Relaxed structures: P21/m Nb2Se3(10-1) on Pm-3m SrTl(110)

2 cells of Nb2Se3(10-1) on 3 of SrTl(110), with [010] along [1-11]; the film is strained by +1.2% and −0.9% in the plane and +0.1% along its normal. The learned potential PET-MAD placed the film on the substrate, for up to three pairs of terminations. DFT then relaxed up to 6 Å on each side of the interface, with the rest of the substrate held and the rest of the film rigid, and the same atoms of each slab alone.

The interface (16 Nb, 24 Se, 15 Sr and 15 Tl atoms), relaxed in r2SCAN+rVV10:
70
Lattice="4.033 5.7036 0 -8.0661 5.7036 0 0 0 38.4" pbc="T T F"
Sr -0.002 0.01 7.472
Sr -4.035 5.713 7.472
Sr -0.002 5.713 7.472
Tl -2.019 2.868 7.684
Tl 2.014 2.868 7.684
Tl -2.019 8.572 7.684
Tl -6.047 5.707 10.294
Tl -2.014 5.707 10.294
Tl 2.019 5.707 10.294
Sr -0.002 2.852 10.466
Sr -4.035 8.555 10.466
Sr -0.002 8.555 10.466
Sr 0 0 13.269
Tl -2.017 2.852 13.269
Tl 2.017 2.852 13.269
Sr -4.033 5.704 13.269
Sr 0 5.704 13.269
Tl -2.017 8.555 13.269
Sr -4.004 8.579 15.969
Sr -0.043 2.853 16.108
Sr 0.002 8.534 16.124
Tl -2.07 5.683 16.269
Tl 2.04 5.697 16.295
Tl -6.031 5.758 16.335
Tl -5.83 8.623 18.644
Tl -2.178 8.673 18.695
Tl -2.181 2.802 19.047
Sr -0.062 5.516 19.105
Sr 0.055 0.265 19.346
Sr -3.971 5.699 19.273
Se -1.96 6.477 21.526
Se -5.681 6.927 21.492
Se -3.578 9.663 21.49
Se -4.053 3.64 21.617
Se 1.036 4.37 21.857
Se -0.944 1.465 22.004
Nb -1.478 3.938 22.347
Nb 0.592 6.872 22.394
Nb -4.093 5.796 23.203
Nb -7.094 5.726 23.331
Nb -5.062 8.66 23.327
Nb -2.051 8.673 23.252
Nb 0.356 4.8 24.402
Nb -1.662 1.955 24.465
Se -2.174 4.461 24.728
Se -0.165 7.296 24.764
Se -5.521 4.7 25.014
Se -3.531 7.535 24.989
Se 0.976 2.226 25.081
Se 2.993 5.071 25.104
Se -1.772 2.025 27.411
Se 0.245 4.877 27.411
Se -3.302 5.246 27.575
Se -1.285 8.098 27.575
Se -6.685 5.5 27.771
Se -4.669 8.352 27.771
Nb 0.86 2.305 28.065
Nb 2.876 5.157 28.065
Nb -1.759 4.15 29.242
Nb 0.257 7.002 29.242
Nb -4.725 4.114 29.36
Nb -2.709 6.966 29.36
Nb -7.36 5.983 30.116
Nb -5.343 8.835 30.116
Se 0.229 2.753 30.586
Se 2.245 5.605 30.586
Se -4.852 6.344 30.938
Se -2.836 9.195 30.938
Se -3.2 3.034 31.071
Se -1.183 5.885 31.071

The strained slab of P21/m Nb2Se3(10-1) alone (16 Nb and 24 Se atoms), relaxed in r2SCAN+rVV10:
40
Lattice="4.033 5.7036 0 -8.0661 5.7036 0 0 0 23.04" pbc="T T F"
Se -3.521 9.703 6.705
Se -3.958 3.618 6.831
Se -1.939 6.45 6.788
Se -5.592 6.894 6.935
Se -0.978 1.477 7.218
Se 1.068 4.341 7.225
Nb -1.442 3.968 7.675
Nb 0.558 6.815 7.681
Nb -2.041 8.608 8.433
Nb -3.912 5.826 8.452
Nb -7.261 5.686 8.611
Nb -4.982 8.805 8.615
Nb -1.634 1.947 9.727
Nb 0.392 4.814 9.727
Se -0.136 7.313 10.05
Se -2.129 4.452 10.052
Se -5.521 4.724 10.156
Se -3.501 7.577 10.252
Se 0.986 2.235 10.369
Se 2.994 5.095 10.434
Se -1.755 2.038 12.7
Se 0.262 4.89 12.7
Se -3.284 5.259 12.864
Se -1.268 8.111 12.864
Se -6.668 5.513 13.06
Se -4.651 8.365 13.06
Nb 0.877 2.318 13.354
Nb 2.893 5.17 13.354
Nb -1.742 4.163 14.531
Nb 0.275 7.015 14.531
Nb -4.708 4.128 14.649
Nb -2.692 6.979 14.649
Nb -7.343 5.996 15.404
Nb -5.326 8.848 15.404
Se 0.246 2.766 15.874
Se 2.262 5.618 15.874
Se -4.835 6.357 16.227
Se -2.819 9.209 16.227
Se -3.183 3.047 16.36
Se -1.166 5.899 16.36
